Relaxed structures: I41/amd Sn(100) on Pm-3m YPt3(111)

3 cells of Sn(100) on 2 of YPt3(111), with [010] along [10-1]; the film is strained by +4.8% and −0.9% in the plane and −2.0% along its normal. The learned potential PET-MAD placed the film on the substrate, for up to three pairs of terminations. DFT then relaxed up to 6 Å on each side of the interface, with the rest of the substrate held and the rest of the film rigid, and the same atoms of each slab alone.

The interface (Pt30Sn24Y10), relaxed in r2SCAN+rVV10:
64
Lattice="5.7816 0 0 0 10.014 0 0 0 34.56" pbc="T T F"
Y 5.779 3.342 6.926
Y 2.888 8.349 6.926
Pt 1.435 0.833 7.152
Pt 4.347 0.832 7.152
Pt 2.889 3.358 7.154
Pt 1.456 5.839 7.152
Pt 4.326 5.84 7.152
Pt 5.78 8.365 7.154
Y 0 0.002 9.465
Pt 1.426 2.517 9.457
Pt 4.354 2.518 9.457
Pt 0 4.988 9.457
Y 2.891 5.009 9.465
Pt 1.463 7.525 9.457
Pt 4.317 7.524 9.457
Pt 2.89 9.995 9.457
Pt 0 1.669 11.807
Y 2.891 1.669 11.807
Pt 1.445 4.173 11.807
Pt 4.336 4.173 11.807
Y 0 6.676 11.807
Pt 2.891 6.676 11.807
Pt 1.445 9.18 11.807
Pt 4.336 9.18 11.807
Y 0.004 3.332 14.135
Y 2.896 8.34 14.128
Pt 1.434 0.821 14.173
Pt 4.358 0.82 14.166
Pt 2.895 3.352 14.17
Pt 1.469 5.832 14.174
Pt 4.322 5.83 14.178
Pt 0.005 8.357 14.186
Pt 2.902 0.016 16.488
Pt 1.479 2.487 16.512
Pt 4.311 2.484 16.505
Pt 0.01 5.068 16.485
Pt 1.424 7.494 16.527
Pt 4.377 7.493 16.529
Y 0.007 0.011 16.617
Y 2.897 4.995 16.617
Sn 5.774 3.428 18.586
Sn 2.901 8.317 18.603
Sn 2.896 1.549 18.717
Sn 0.015 6.695 18.715
Sn 0.05 0.543 19.821
Sn 2.949 4.487 19.813
Sn 3.094 8.88 21.594
Sn 0.146 2.97 21.697
Sn 0.206 6.131 21.679
Sn 3.036 2.077 21.751
Sn 3.106 5.931 22.267
Sn 0.214 9.09 22.265
Sn 0.172 0.512 24.814
Sn 3.067 1.135 24.814
Sn 0.172 3.85 24.814
Sn 3.067 4.473 24.814
Sn 0.172 7.188 24.814
Sn 3.067 7.811 24.814
Sn 3.057 2.093 27.631
Sn 0.166 2.899 27.633
Sn 3.057 5.431 27.631
Sn 0.166 6.237 27.633
Sn 3.057 8.769 27.631
Sn 0.166 9.575 27.633

The strained slab of I41/amd Sn(100) alone (Sn24), relaxed in r2SCAN+rVV10:
24
Lattice="5.7816 0 0 0 10.014 0 0 0 21.6" pbc="T T F"
Sn 3.148 0.538 6.671
Sn 0.257 1.094 6.667
Sn 3.148 3.875 6.67
Sn 0.258 4.431 6.665
Sn 3.15 7.21 6.67
Sn 0.259 7.769 6.666
Sn 3.149 2.156 9.255
Sn 0.258 2.813 9.252
Sn 3.149 5.494 9.255
Sn 0.258 6.15 9.251
Sn 3.149 8.831 9.254
Sn 0.258 9.49 9.251
Sn 0.258 0.499 12.153
Sn 3.153 1.123 12.154
Sn 0.258 3.838 12.153
Sn 3.153 4.461 12.154
Sn 0.258 7.176 12.153
Sn 3.153 7.799 12.154
Sn 3.143 2.081 14.97
Sn 0.252 2.887 14.972
Sn 3.143 5.419 14.97
Sn 0.252 6.225 14.972
Sn 3.143 8.757 14.97
Sn 0.252 9.563 14.972
